Relaxed crystal structures

MoSb2O6 (P-1), relaxed in r2SCAN:
{"group": "P-1", "cell": {"a": 7.534, "b": 7.561, "c": 10.18, "alpha": 70.37, "beta": 70.96, "gamma": 83.29}, "sites": [["Mo", "2i", 0.2229, 0.2765, 0.0152], ["Mo", "2i", 0.2725, 0.7799, -0.001], ["Sb", "2i", 0.0614, 0.1256, 0.6752], ["Sb", "2i", 0.1314, 0.5622, 0.6706], ["Sb", "2i", 0.3806, 0.9202, 0.3349], ["Sb", "2i", 0.4228, 0.3717, 0.3332], ["O", "2i", 0.0219, 0.7345, 0.9405], ["O", "2i", 0.0841, 0.728, 0.1856], ["O", "2i", 0.1278, 0.798, 0.4325], ["O", "2i", 0.1953, 0.3739, 0.5638], ["O", "2i", 0.2363, 0.0232, 0.9413], ["O", "2i", 0.2437, 0.0831, 0.183], ["O", "2i", 0.2568, 0.4689, 0.0643], ["O", "2i", 0.2724, 0.4, 0.8133], ["O", "2i", 0.3088, 0.1146, 0.4353], ["O", "2i", 0.3859, 0.6879, 0.5611], ["O", "2i", 0.3983, 0.7556, 0.8162], ["O", "2i", 0.469, 0.7628, 0.0596]]}
